Relaxed crystal structures

Fe(SO4)F (C2/c), relaxed in HSE06:
{"group": "C2/c", "cell": {"a": 7.292, "b": 7.271, "c": 7.364, "beta": 119.52}, "sites": [["Fe", "4c", 0.25, 0.25, 0], ["S", "4e", 0, 0.1247, 0.25], ["O", "8f", 0.0901, 0.2448, 0.1546], ["O", "8f", 0.1667, 0.0098, 0.4113], ["F", "4e", 0, 0.6695, 0.25]]}

BaFeO2F (P3121), relaxed in HSE06:
{"group": "P3_121", "cell": {"a": 5.754, "c": 6.966}, "sites": [["Fe", "3a", 0.3837, 0, "1/3"], ["Ba", "3b", 0.3334, 0, "5/6"], ["F", "3b", 0.837, 0, "5/6"], ["O", "6c", 0.6784, 0.1687, 0.5068]]}

MgFeO2 (I41/amd), relaxed in HSE06:
{"group": "I4_1/amd", "origin": 1, "cell": {"a": 4.233, "c": 8.664}, "sites": [["Fe", "4a", 0, 0, 0], ["Mg", "4b", 0, 0, 0.5], ["O", "8e", 0, 0, 0.258]]}

Mg3FeO4 (Pm-3m), relaxed in HSE06:
{"group": "Pm-3m", "cell": {"a": 4.239}, "sites": [["Fe", "1a", 0, 0, 0], ["Mg", "3c", 0, 0.5, 0.5], ["O", "3d", 0.5, 0, 0], ["O", "1b", 0.5, 0.5, 0.5]]}

Ac2FeAlO6 (R-3), relaxed in HSE06:
{"group": "R-3", "cell": {"a": 5.534, "c": 13.529}, "sites": [["Fe", "3a", 0, 0, 0], ["Al", "3b", 0, 0, 0.5], ["Ac", "6c", 0, 0, 0.25], ["O", "18f", 0.5161, 0.9917, 0.248]]}

FeAsO4 (P3121), relaxed in HSE06:
{"group": "P3_121", "cell": {"a": 5.263, "c": 11.686}, "sites": [["Fe", "3a", 0.4591, 0, "1/3"], ["As", "3b", 0.4581, 0, "5/6"], ["O", "6c", 0.4116, 0.3028, 0.3908], ["O", "6c", 0.4085, 0.274, 0.8789]]}

FePO4 (P3121), relaxed in HSE06:
{"group": "P3_121", "cell": {"a": 5.157, "c": 11.418}, "sites": [["Fe", "3a", 0.4669, 0, "1/3"], ["P", "3b", 0.4673, 0, "5/6"], ["O", "6c", 0.4197, 0.3, 0.4015], ["O", "6c", 0.4175, 0.2486, 0.8816]]}

FeVO4 (P-43m), relaxed in r2SCAN:
{"group": "P-43m", "cell": {"a": 4.139}, "sites": [["Fe", "1a", 0, 0, 0], ["V", "1b", 0.5, 0.5, 0.5], ["O", "4e", 0.261, 0.261, 0.261]]}

Fe(SO4)F (P4/n), relaxed in r2SCAN:
{"group": "P4/n", "origin": 2, "cell": {"a": 6.245, "c": 3.966}, "sites": [["Fe", "2c", 0.25, 0.25, 0.2857], ["F", "2c", 0.25, 0.25, 0.7923], ["S", "2b", 0.25, 0.75, 0.5], ["O", "8g", 0.5639, 0.3017, 0.2861]]}

Fe2Ga(AsO4)3 (C2), relaxed in HSE06:
{"group": "C2", "cell": {"a": 8.886, "b": 5.264, "c": 11.616, "beta": 89.35}, "sites": [["Ga", "2a", 0, 0.4637, 0], ["Fe", "4c", 0.7735, 0.7703, 0.33], ["As", "2b", 0, 0.4593, 0.5], ["As", "4c", 0.773, 0.7703, 0.837], ["O", "4c", 0.844, 0.2622, 0.0485], ["O", "4c", 0.9522, 0.6428, 0.388], ["O", "4c", 0.2012, 0.0944, 0.7305], ["O", "4c", 0.8572, 0.2732, 0.5429], ["O", "4c", 0.9411, 0.6575, 0.8773], ["O", "4c", 0.2008, 0.0664, 0.2116]]}

La2FeAlO6 (R-3), relaxed in HSE06:
{"group": "R-3", "cell": {"a": 5.477, "c": 13.247}, "sites": [["Fe", "3a", 0, 0, 0], ["Al", "3b", 0, 0, 0.5], ["La", "6c", 0, 0, 0.2505], ["O", "18f", 0.5521, 0.9906, 0.2483]]}
